Relaxed structures from a DFT study of the asymmetric 50.1° grain boundary (2 -3 0)/(-2 8 -7) (Σ39) in CsCl-type IrAl

They can include metastable forms and reference structures, such as a clean host or a free molecule. Learned potentials proposed many of the starting structures, and made any amorphous part.

A form of the boundary (116 Al and 116 Ir atoms), relaxed in r2SCAN:
232
Lattice="8.9808 0 0.0073 -2.9936 10.7936 -0.0083 -3.5575 1.4207 33.1533" pbc="T T T"
Ir -0.001 5.395 0.002
Ir 2.994 5.397 0
Ir 6.015 5.38 0.002
Al 1.496 3.324 0.423
Al 4.491 3.321 0.413
Al 7.482 3.325 0.419
Ir 0.002 1.248 0.82
Ir 2.992 1.236 0.833
Ir 5.987 1.245 0.822
Al -1.497 9.956 1.25
Al 4.496 9.963 1.25
Al 1.498 9.955 1.251
Ir -0.001 7.876 1.647
Ir 3.001 7.884 1.643
Ir 5.986 7.876 1.652
Al -1.509 5.801 2.108
Al 1.502 5.804 2.099
Al 4.492 5.8 2.094
Ir -0.005 3.721 2.478
Ir 3.001 3.719 2.473
Ir 5.979 3.725 2.479
Al 1.51 1.644 2.929
Al 4.489 1.636 2.914
Al 7.474 1.65 2.924
Ir 0.002 10.339 3.315
Ir -2.985 10.374 3.299
Ir 2.999 10.359 3.296
Al -1.507 8.265 3.726
Al 1.488 8.267 3.742
Al 4.518 8.275 3.74
Ir -0.005 6.207 4.128
Ir 3.001 6.204 4.124
Ir 5.967 6.198 4.161
Al 1.505 4.128 4.549
Al -1.545 4.142 4.603
Al 4.499 4.121 4.611
Ir 3 2.027 4.938
Ir 0.002 2.063 4.942
Ir 5.977 2.054 4.944
Al 1.518 10.797 5.42
Al 4.502 10.79 5.416
Al -1.463 10.758 5.457
Ir 3.022 8.636 5.736
Ir -0.039 8.648 5.778
Ir 6.021 8.633 5.783
Al -1.531 6.603 6.339
Al 1.541 6.573 6.316
Ir 0.003 4.552 6.531
Ir 2.981 4.452 6.561
Ir 5.917 4.561 6.73
Al 4.474 6.678 6.758
Al 7.425 2.396 7.001
Al 1.541 2.425 7.065
Ir 0.065 0.444 7.395
Ir 3.059 0.412 7.494
Ir 5.947 0.425 7.502
Al 1.527 9.103 7.607
Al 4.546 9.273 7.698
Al 4.516 2.644 7.876
Al -1.596 9.076 8.319
Ir 0.042 6.932 8.381
Al 1.362 4.616 8.707
Ir -1.125 3.927 8.816
Ir 3.945 5.151 8.934
Al 6.416 5.924 8.98
Al 2.444 7.203 9.329
Ir 4.859 7.838 9.56
Ir 0.678 9.358 9.789
Al 3.177 9.961 9.825
Al 2.137 0.643 9.885
Al 7.224 1.887 10.047
Ir -3.256 10.583 9.98
Ir 4.712 1.26 10.113
Ir 0.778 2.711 10.499
Al 3.277 3.307 10.521
Ir 5.789 4.015 10.824
Al -0.725 4.771 11.018
Ir 1.789 5.435 11.065
Al 4.29 6.063 11.254
Al 0.186 7.476 11.286
Ir -2.209 6.781 11.421
Ir 2.715 8.182 11.674
Al 5.266 8.871 11.77
Ir -1.262 9.572 11.936
Al 1.228 10.288 12.017
Al 0.249 0.856 12.209
Ir 3.739 10.943 12.168
Ir 2.748 1.545 12.397
Al 5.24 2.212 12.466
Ir -1.256 2.89 12.737
Al 1.241 3.589 12.808
Ir 3.735 4.287 13.009
Al 6.239 4.983 13.1
Ir -0.212 5.698 13.286
Al 2.246 6.381 13.414
Ir 4.717 7.078 13.588
Al -1.741 7.781 13.673
Ir 0.745 8.454 13.839
Al 3.23 9.162 13.96
Ir -3.268 9.842 14.128
Al -0.764 10.53 14.19
Ir 1.731 11.235 14.366
Al 7.221 1.117 14.492
Ir 0.745 1.8 14.635
Al 3.224 2.489 14.755
Ir 5.718 3.187 14.923
Al -0.759 3.877 15.027
Ir 1.738 4.569 15.199
Al 4.227 5.264 15.335
Ir -2.255 5.962 15.467
Al 0.241 6.661 15.617
Ir 2.727 7.349 15.777
Al 5.224 8.043 15.905
Ir -1.263 8.734 16.034
Al 1.226 9.427 16.163
Ir 3.713 10.117 16.318
Al -2.759 10.805 16.442
Ir -0.269 11.495 16.57
Al 5.215 1.392 16.715
Ir -1.257 2.079 16.839
Al 1.23 2.769 16.994
Ir 3.719 3.463 17.123
Al -2.768 4.153 17.252
Ir -0.271 4.848 17.38
Al 2.215 5.535 17.54
Ir 4.711 6.235 17.69
Al -1.77 6.932 17.822
Ir 0.719 7.627 17.958
Al 3.216 8.319 18.13
Ir -3.262 9.009 18.234
Al -0.768 9.707 18.402
Ir 1.711 10.397 18.522
Al -4.764 11.079 18.665
Ir 0.725 0.962 18.791
Al 3.221 1.667 18.967
Ir 5.725 2.354 19.029
Al -0.773 3.034 19.197
Ir 1.712 3.742 19.318
Al 4.197 4.415 19.484
Ir -2.261 5.118 19.569
Al 0.211 5.815 19.743
Ir 2.669 6.499 19.871
Al -3.782 7.214 20.057
Ir -1.279 7.909 20.148
Al 1.215 8.607 20.349
Ir 3.713 9.307 20.42
Al -2.783 9.984 20.691
Ir -0.291 10.651 20.76
Al 2.208 11.34 20.948
Ir -1.283 1.253 20.989
Al 1.228 1.908 21.139
Ir 3.718 2.624 21.221
Al -2.81 3.326 21.387
Ir -0.258 4.014 21.483
Ir 4.666 5.415 21.736
Al 2.271 4.72 21.871
Al -1.834 6.133 21.903
Ir 0.668 6.761 22.092
Al 3.181 7.425 22.139
Ir -3.332 8.182 22.333
Al -0.821 8.89 22.636
Ir 1.678 9.485 22.658
Ir -2.255 10.937 23.044
Al -4.768 10.31 23.11
Ir 5.712 1.613 23.177
Al -0.721 2.235 23.332
Al 0.319 11.553 23.272
Ir 1.778 2.838 23.368
Ir -2.403 4.358 23.597
Al 0.012 4.993 23.828
Al -3.96 6.272 24.177
Ir -1.488 7.045 24.223
Ir 3.581 8.269 24.341
Al 1.095 7.58 24.45
Al 4.052 3.12 24.838
Ir 2.415 5.265 24.776
Al -2.06 9.552 25.281
Al -2.09 2.924 25.459
Al 0.93 3.093 25.55
Ir -3.491 11.771 25.655
Ir -0.602 11.784 25.663
Ir 2.391 11.752 25.762
Al 0.915 9.771 26.091
Al -4.969 9.801 26.156
Al -2.018 5.518 26.399
Ir -3.461 7.635 26.427
Ir 2.453 7.645 26.626
Ir -0.524 7.745 26.596
Al 0.915 5.623 26.841
Al 3.988 5.593 26.818
Ir 2.495 3.549 27.378
Ir -3.565 3.563 27.374
Ir -0.565 3.561 27.421
Al -2.046 1.406 27.741
Al 0.938 1.399 27.737
Al 3.919 1.439 27.7
Ir -3.521 10.142 28.213
Ir 2.454 10.133 28.215
Ir -0.544 10.169 28.219
Al -2.043 8.076 28.546
Al 0.951 8.068 28.608
Al 4.002 8.055 28.554
Ir -3.511 5.998 28.996
Ir -0.545 5.992 29.033
Ir 2.462 5.989 29.029
Al -2.062 3.922 29.417
Al 0.969 3.93 29.415
Al 3.964 3.932 29.431
Ir 2.454 1.858 29.842
Ir -0.542 1.837 29.861
Ir 5.441 1.822 29.858
Al -5.018 10.546 30.233
Al -2.032 10.56 30.243
Al 0.947 10.553 30.228
Ir -3.523 8.471 30.678
Ir -0.544 8.477 30.684
Ir 2.462 8.475 30.679
Al 3.966 6.396 31.049
Al -2.036 6.397 31.062
Al 0.954 6.392 31.058
Ir -3.529 4.32 31.505
Ir -0.544 4.313 31.514
Ir 2.458 4.32 31.51
Al -2.039 2.233 31.907
Al 0.959 2.241 31.906
Al 3.953 2.24 31.907
Ir 2.455 10.948 32.336
Ir -3.53 10.952 32.335
Ir -0.536 10.96 32.324
Al -5.025 8.872 32.738
Al -2.034 8.875 32.744
Al 0.961 8.872 32.734
